Relaxed point defects in Cd3In2Te6 (C2)

Each is one defect in a periodic cell, named by the atoms that it adds and removes. Nearby atoms may have rearranged, and its site needn't be the most stable one. Unless it was free, the lattice is the bulk crystal's, which may come from another functional.

One Te vacancy (Cd18In12Te35), relaxed in r2SCAN+rVV10:
65
Lattice="-4.2277 9.4827 -8.5142 0 -18.9654 0 -18.5066 9.4827 -8.5088" pbc="T T T"
Te -19.554 1.486 -13.524
Te -18.979 13.995 -13.352
Te -18.978 7.63 -13.313
Te -15.077 1.351 -12.154
Te -15.082 -4.951 -12.143
Te -15.057 7.638 -12.148
In -19.949 -0.383 -11.456
In -19.926 5.701 -11.475
In -12.704 -3.673 -11.359
In -12.725 2.692 -11.397
In -12.733 9.02 -11.362
In -19.866 12.193 -11.36
Te -17.783 -2.062 -10.978
Te -10.569 0.997 -10.954
Te -10.54 -5.357 -10.875
Te -17.726 4.091 -10.913
Te -10.549 7.386 -10.858
Te -17.631 10.585 -10.899
Cd -15.685 -0.453 -10.061
Cd -8.586 2.766 -10.052
Cd -15.692 5.818 -10.073
Cd -8.529 -3.608 -10.036
Cd -8.556 9.133 -9.965
Cd -15.614 -6.643 -9.929
Te -13.39 -8.262 -9.176
Te -13.499 -2.045 -9.184
Te -6.394 1.172 -9.205
Te -13.465 4.307 -9.187
Te -6.421 7.35 -9.233
Te -6.325 -5.193 -9.149
Cd -18.369 8.816 -8.954
Cd -18.467 -3.314 -8.595
Cd -11.355 -0.209 -8.559
Cd -18.495 2.92 -8.514
Cd -11.378 6.185 -8.492
Cd -11.138 -6.549 -8.431
Te -9.226 -2.01 -7.794
Te -16.362 1.12 -7.784
Te -9.283 4.323 -7.771
Te -16.277 7.427 -7.756
Te -16.455 -5.152 -7.712
Te -8.867 -8.232 -7.643
Cd -14.168 -9.747 -6.887
Cd -14.184 -3.663 -6.917
Cd -7.02 -0.43 -6.942
Cd -14.169 2.704 -6.938
Cd -7.038 5.81 -6.893
Cd -6.414 -6.851 -6.724
Te -4.98 -2.169 -6.166
Te -12.127 -11.52 -6.126
Te -12.099 -5.359 -6.108
Te -12.128 0.965 -6.143
Te -4.976 4.101 -6.117
In -3.65 -6.946 -5.848
In -9.907 -9.925 -5.608
In -9.941 -3.679 -5.614
In -2.822 -0.523 -5.594
In -10.008 2.673 -5.585
In -2.858 5.804 -5.576
Te -7.599 -11.326 -4.823
Te -7.568 -4.975 -4.82
Te -7.644 1.354 -4.837
Te -3.766 -11.301 -3.665
Te -3.829 -4.97 -3.661
Te -3.676 1.332 -3.63
